Relaxed crystal structures

NbBr2F2 (Immm), relaxed in r2SCAN+D4:
{"group": "Immm", "cell": {"a": 7.006, "b": 7.923, "c": 7.934}, "sites": [["Nb", "4e", 0.2147, 0, 0], ["Br", "4i", 0, 0, 0.2619], ["Br", "4j", 0.5, 0, 0.2231], ["F", "8n", 0.2252, 0.2363, 0]]}

LiNbF6 (R-3), relaxed in r2SCAN+D4:
{"group": "R-3", "cell": {"a": 5.116, "c": 13.614}, "sites": [["Nb", "3a", 0, 0, 0], ["Li", "3b", 0, 0, 0.5], ["F", "18f", 0.2763, 0.325, 0.0809]]}

NbO2Br (Ama2), relaxed in r2SCAN+D4:
{"group": "Ama2", "cell": {"a": 3.686, "b": 19.597, "c": 3.891}, "sites": [["Nb", "4b", 0.25, 0.0726, 0.04], ["O", "4b", 0.25, 0.9669, -0.0022], ["O", "4b", 0.25, 0.0802, 0.4986], ["Br", "4b", 0.25, 0.8226, -0.0082]]}

CuNbF6 (R-3), relaxed in r2SCAN+D4:
{"group": "R-3", "cell": {"a": 5.085, "c": 14.294}, "sites": [["Nb", "3a", 0, 0, 0], ["Cu", "3b", 0, 0, 0.5], ["F", "18f", 0.2991, 0.3146, 0.0784]]}

Nb2O4BrF (Cm), relaxed in r2SCAN+D4:
{"group": "Cm", "cell": {"a": 17.93, "b": 3.708, "c": 3.926, "beta": 102.75}, "sites": [["Nb", "2a", 0.0811, 0, 0.1211], ["Nb", "2a", 0.419, 0, 0.979], ["O", "2a", 0.0866, 0, 0.5801], ["O", "2a", 0.955, 0, 0.9692], ["O", "2a", 0.5389, 0, 0.0341], ["O", "2a", 0.4164, 0, 0.4311], ["Br", "2a", 0.698, 0, 0.1915], ["F", "2a", 0.313, 0, 0.8091]]}

TiBr2F2 (I4/mmm), relaxed in r2SCAN+D4:
{"group": "I4/mmm", "cell": {"a": 3.884, "c": 15.188}, "sites": [["Ti", "2a", 0, 0, 0], ["F", "4c", 0, 0.5, 0], ["Br", "4e", 0, 0, 0.1575]]}

HfBr2F2 (I4/mmm), relaxed in r2SCAN+D4:
{"group": "I4/mmm", "cell": {"a": 4.127, "c": 15.552}, "sites": [["Hf", "2a", 0, 0, 0], ["F", "4c", 0, 0.5, 0], ["Br", "4e", 0, 0, 0.1607]]}

CdBrF (R-3m), relaxed in r2SCAN+D4:
{"group": "R-3m", "cell": {"a": 3.939, "c": 28.152}, "sites": [["Cd", "6c", 0, 0, 0.1122], ["F", "6c", 0, 0, 0.1922], ["Br", "6c", 0, 0, 0.391]]}

Cd3Br2F4 (R-3m), relaxed in r2SCAN+D4:
{"group": "R-3m", "cell": {"a": 3.893, "c": 37.511}, "sites": [["Cd", "3a", 0, 0, 0], ["Cd", "6c", 0, 0, 0.4148], ["F", "6c", 0, 0, 0.3536], ["F", "6c", 0, 0, 0.0602], ["Br", "6c", 0, 0, 0.7899]]}

CdBrF (Pmmn), relaxed in r2SCAN+D4:
{"group": "Pmmn", "origin": 2, "cell": {"a": 4.06, "b": 3.855, "c": 8.846}, "sites": [["Cd", "2b", 0.25, 0.75, 0.1433], ["F", "2a", 0.25, 0.25, 0.9702], ["Br", "2a", 0.25, 0.25, 0.3417]]}

GaNbF6 (R-3), relaxed in r2SCAN+D4:
{"group": "R-3", "cell": {"a": 7.349, "c": 7.514}, "sites": [["Nb", "3a", 0, 0, 0], ["Ga", "3b", 0, 0, 0.5], ["F", "18f", 0.1713, 0.2331, 0.1499]]}

NbOBr2F (Imm2), relaxed in r2SCAN+D4:
{"group": "Imm2", "cell": {"a": 4.059, "b": 15.322, "c": 3.946}, "sites": [["Nb", "2a", 0, 0, 0.05], ["O", "2a", 0, 0, 0.4967], ["F", "2b", 0.5, 0, 0.0063], ["Br", "4d", 0, 0.1603, 0.9723]]}

NbOBr3 (Imm2), relaxed in r2SCAN+D4:
{"group": "Imm2", "cell": {"a": 10.91, "b": 13.201, "c": 3.892}, "sites": [["Nb", "4c", 0.1896, 0, 0.05], ["O", "4c", 0.1744, 0, 0.5063], ["Br", "4d", 0, 0.1318, -0.0086], ["Br", "8e", 0.33, 0.1429, 0.9994]]}
